Relaxed structures: P4/mmm Sr2Nb5O9(001) on Amm2 KNbO3(100)

2 cells of Sr2Nb5O9(001) on 2 of KNbO3(100), with [1-10] along [010]; the film is strained by −2.6% and −2.9% in the plane and +1.8% along its normal. The learned potential PET-MAD placed the film on the substrate, for up to three pairs of terminations. DFT then relaxed up to 6 Å on each side of the interface, with the rest of the substrate held and the rest of the film rigid, and the same atoms of each slab alone.

The interface (10 K, 20 Nb, 48 O and 4 Sr atoms), relaxed in r2SCAN+rVV10:
82
Lattice="-4.0121 4.025 0 -4.038 -4.025 0 0 0 46.08" pbc="T T F"
K -3.964 0.061 6.859
O -5.939 2.098 6.956
Nb -2.054 -2.048 8.71
O -4.005 -1.91 8.831
O -5.933 0.022 8.835
O -1.949 0.147 8.85
O -3.867 2.069 8.851
Nb -2.005 2.011 9.122
K -8.046 0.001 10.917
K -4.016 0.008 10.944
O -5.977 -1.949 10.964
O -5.964 2.078 11.021
Nb -2.086 -2.08 12.964
O -3.967 -1.966 12.964
O -5.991 0.064 12.964
O -1.966 0.064 12.964
Nb -2.074 1.945 12.964
O -3.954 2.059 12.964
O -5.982 -1.951 14.947
O -1.957 -1.951 14.947
K -4.038 -0.013 14.947
K -0.013 -0.013 14.947
Nb -2.086 -2.08 16.93
O -3.967 -1.966 16.93
O -5.991 0.064 16.93
O -1.966 0.064 16.93
Nb -2.074 1.945 16.93
O -3.954 2.059 16.93
O -5.982 -1.951 18.912
O -1.957 -1.951 18.912
K -4.038 -0.013 18.912
K -0.013 -0.013 18.912
Nb -2.086 -2.08 20.895
O -3.967 -1.966 20.895
O -5.991 0.064 20.895
O -1.966 0.064 20.895
Nb -2.074 1.945 20.895
O -3.954 2.059 20.895
O -5.995 -1.964 22.922
O -1.956 -1.95 22.891
K -4.036 -0.01 22.93
K -0.001 -0.001 22.901
Nb -2.041 -2.034 24.742
O -3.902 -1.953 24.963
O -1.919 0.035 24.973
O -5.977 0.129 24.963
Nb -2.06 1.959 24.992
O -3.982 2.106 24.973
K -3.977 -3.965 26.907
O -5.963 -1.933 26.86
Nb -5.953 -1.924 28.883
O -3.935 -1.949 28.915
O -5.971 0.094 28.915
O -1.907 0.076 28.921
O -3.939 2.115 28.921
Nb -5.943 2.097 28.994
Nb -3.946 -1.928 31
Nb -5.95 0.083 31
Nb -1.926 0.083 31.003
Nb -3.932 2.096 31.003
O -7.963 0.084 31.094
O -3.938 0.084 31.086
Nb -5.958 -1.93 33.048
Nb -5.944 2.096 33.047
O -3.945 -1.928 33.196
O -5.95 0.083 33.196
O -1.925 0.083 33.199
O -3.932 2.096 33.199
Sr -7.959 0.086 34.968
Sr -3.934 0.086 34.968
O -5.962 -1.932 35.172
O -5.949 2.093 35.172
Nb -5.956 -1.929 37.146
Nb -5.943 2.097 37.146
O -3.945 -1.926 37.157
O -5.948 0.083 37.157
O -1.923 0.083 37.157
O -3.932 2.099 37.157
Sr -7.954 0.089 38.886
Sr -3.928 0.089 38.886
O -5.967 -1.941 39.141
O -5.955 2.084 39.141

The strained slab of P4/mmm Sr2Nb5O9(001) alone (10 Nb, 18 O and 4 Sr atoms), relaxed in r2SCAN+rVV10:
32
Lattice="-4.0121 4.025 0 -4.038 -4.025 0 0 0 24" pbc="T T F"
O -3.943 -1.929 6.896
O -5.949 0.083 6.896
O -1.924 0.083 6.896
O -3.93 2.096 6.895
Nb -5.955 -1.929 6.987
Nb -5.942 2.096 6.987
Nb -3.943 -1.929 8.97
Nb -5.949 0.084 8.97
Nb -1.924 0.084 8.97
Nb -3.931 2.096 8.97
O -7.961 0.083 9.106
O -3.936 0.083 9.106
Nb -5.956 -1.93 11.044
Nb -5.943 2.095 11.043
O -3.943 -1.929 11.172
O -5.949 0.083 11.172
O -1.924 0.083 11.173
O -3.93 2.096 11.172
Sr -7.958 0.086 12.95
Sr -3.933 0.086 12.95
O -5.96 -1.933 13.153
O -5.947 2.092 13.153
Nb -5.955 -1.929 15.127
O -3.944 -1.927 15.139
O -5.947 0.082 15.139
O -1.922 0.082 15.139
Nb -5.942 2.096 15.127
O -3.931 2.098 15.139
Sr -7.952 0.089 16.868
Sr -3.927 0.089 16.868
O -5.966 -1.941 17.122
O -5.953 2.084 17.122

The interface (10 K, 20 Nb, 48 O and 4 Sr atoms), relaxed in r2SCAN+rVV10:
82
Lattice="-4.0121 4.025 0 -4.038 -4.025 0 0 0 46.08" pbc="T T F"
K -3.964 0.061 6.762
O -5.939 2.098 6.859
Nb -2.054 -2.048 8.613
O -4.005 -1.91 8.733
O -5.933 0.022 8.737
O -1.949 0.147 8.753
O -3.867 2.069 8.754
Nb -2.005 2.011 9.025
K -8.046 0.001 10.82
K -4.016 0.008 10.847
O -5.977 -1.949 10.867
O -5.964 2.078 10.924
Nb -2.086 -2.08 12.867
O -3.967 -1.966 12.867
O -5.991 0.064 12.867
O -1.966 0.064 12.867
Nb -2.074 1.945 12.867
O -3.954 2.059 12.867
O -5.982 -1.951 14.85
O -1.957 -1.951 14.85
K -4.038 -0.013 14.85
K -0.013 -0.013 14.85
Nb -2.086 -2.08 16.832
O -3.967 -1.966 16.832
O -5.991 0.064 16.832
O -1.966 0.064 16.832
Nb -2.074 1.945 16.832
O -3.954 2.059 16.832
O -5.982 -1.951 18.815
O -1.957 -1.951 18.815
K -4.038 -0.013 18.815
K -0.013 -0.013 18.815
Nb -2.086 -2.08 20.798
O -3.967 -1.966 20.798
O -5.991 0.064 20.798
O -1.966 0.064 20.798
Nb -2.074 1.945 20.798
O -3.954 2.059 20.798
K -4.034 -4.021 22.79
O -5.992 -1.961 22.842
O -1.95 -1.939 22.793
K -4.035 -0.009 22.826
Nb -2.026 -2.018 24.628
O -3.893 -1.948 24.887
O -1.917 0.034 24.914
O -5.972 0.143 24.884
Nb -2.047 1.971 24.943
O -3.985 2.11 24.905
K -7.96 0.08 26.647
O -5.941 -1.891 26.793
Sr -5.526 -1.642 29.122
O -3.486 -3.458 29.175
O -3.544 0.046 29.213
Sr -1.695 -1.69 29.377
O -3.74 2.35 30.971
Nb -7.575 0.338 31.141
Nb -3.549 0.34 31.125
O -1.526 0.535 31.102
O -5.557 0.148 31.155
O -3.321 -1.684 31.337
O -7.583 0.233 33.103
O -3.527 0.428 33.105
Sr -5.538 -1.674 33.284
Sr -5.526 2.347 33.318
O -3.534 -1.679 35.09
O -5.539 0.333 35.089
O -1.514 0.333 35.089
O -3.521 2.346 35.09
Nb -7.551 0.334 35.216
Nb -3.526 0.334 35.216
O -5.544 -1.68 37.123
O -5.531 2.345 37.123
Nb -3.532 -1.684 37.291
Nb -5.536 0.333 37.292
Nb -1.511 0.333 37.292
Nb -3.519 2.341 37.291
Nb -7.548 0.339 39.27
Nb -3.524 0.339 39.27
O -3.535 -1.676 39.385
O -5.538 0.334 39.381
O -1.513 0.334 39.381
O -3.522 2.349 39.385

The strained slab of P4/mmm Sr2Nb5O9(001) alone (10 Nb, 18 O and 4 Sr atoms), relaxed in r2SCAN+rVV10:
32
Lattice="-4.0121 4.025 0 -4.038 -4.025 0 0 0 24" pbc="T T F"
O -3.77 -3.662 6.909
O -3.244 0.364 6.909
Sr -5.518 -1.734 7.037
Sr -5.5 2.529 7.038
O -5.512 0.591 8.688
O -3.738 -1.638 8.863
Nb -7.519 0.374 8.869
Nb -3.504 0.373 8.869
O -3.26 2.385 8.86
O -1.488 0.13 9.041
O -7.433 0.377 10.836
O -3.594 0.383 10.836
Sr -5.522 -1.654 11.048
Sr -5.506 2.372 11.058
O -3.509 -1.647 12.826
O -5.515 0.366 12.825
O -1.49 0.366 12.825
O -3.496 2.378 12.826
Nb -7.526 0.366 12.952
Nb -3.501 0.366 12.952
O -5.519 -1.648 14.859
O -5.507 2.377 14.859
Nb -3.507 -1.652 15.027
Nb -5.512 0.365 15.028
Nb -1.487 0.365 15.028
Nb -3.494 2.373 15.027
Nb -7.524 0.372 17.006
Nb -3.499 0.372 17.006
O -3.511 -1.644 17.121
O -5.514 0.366 17.117
O -1.489 0.366 17.117
O -3.498 2.381 17.121
